Relaxed structures: Pnma Co2Si(001) on Pmmn Cu3Sn(100)

3 cells of Co2Si(001) on 2 of Cu3Sn(100), with [100] along [001]; the film is strained by −0.5% and −0.9% in the plane and +0.7% along its normal. The learned potential PET-MAD placed the film on the substrate, for up to three pairs of terminations. DFT then relaxed up to 6 Å on each side of the interface, with the rest of the substrate held and the rest of the film rigid, and the same atoms of each slab alone.

The strained slab of Pnma Co2Si(001) alone (48 Co and 24 Si atoms), relaxed in r2SCAN+rVV10:
72
Lattice="4.7566 0 0 0 10.9189 0 0 0 25.92" pbc="T T F"
Co 4.483 3.618 6.545
Co 4.483 7.258 6.545
Co 4.483 10.898 6.545
Si 2.163 3.618 6.708
Si 2.163 7.258 6.708
Si 2.163 10.898 6.708
Co 0.982 1.798 7.524
Co 0.982 5.438 7.524
Co 0.982 9.078 7.524
Co 3.319 1.798 7.816
Co 3.319 5.438 7.816
Co 3.319 9.078 7.816
Si 4.455 3.618 8.748
Si 4.455 7.258 8.748
Si 4.455 10.898 8.748
Co 2.007 3.618 9.033
Co 2.007 7.258 9.033
Co 2.007 10.898 9.033
Co 0.389 1.798 9.908
Co 0.389 5.438 9.908
Co 0.389 9.078 9.908
Si 2.665 1.798 10.171
Si 2.665 5.438 10.171
Si 2.665 9.078 10.171
Co 3.774 3.618 11.002
Co 3.774 7.258 11.002
Co 3.774 10.897 11.002
Co 1.4 3.618 11.428
Co 1.4 7.258 11.428
Co 1.4 10.898 11.428
Si 0.256 1.798 12.217
Si 0.256 5.437 12.217
Si 0.256 9.077 12.217
Co 2.748 1.8 12.507
Co 2.748 5.439 12.507
Co 2.748 9.079 12.507
Co 4.391 3.614 13.416
Co 4.391 7.254 13.416
Co 4.391 10.893 13.416
Si 2.128 3.616 13.707
Si 2.128 7.256 13.707
Si 2.128 10.896 13.707
Co 1.006 1.798 14.48
Co 1.006 5.437 14.48
Co 1.006 9.077 14.48
Co 3.386 1.797 14.904
Co 3.386 5.437 14.904
Co 3.386 9.077 14.904
Si 4.478 3.617 15.725
Si 4.478 7.257 15.725
Si 4.478 10.896 15.725
Co 1.995 3.617 16.012
Co 1.995 7.257 16.012
Co 1.995 10.896 16.012
Co 0.372 1.797 16.857
Co 0.372 5.437 16.857
Co 0.372 9.076 16.857
Si 2.689 1.798 17.124
Si 2.689 5.438 17.124
Si 2.689 9.077 17.124
Co 3.787 3.618 18.041
Co 3.787 7.257 18.041
Co 3.787 10.897 18.041
Co 1.381 3.616 18.388
Co 1.381 7.256 18.388
Co 1.381 10.895 18.388
Si 0.144 1.798 19.165
Si 0.144 5.437 19.165
Si 0.144 9.077 19.165
Co 2.586 1.795 19.319
Co 2.586 5.435 19.319
Co 2.586 9.074 19.319
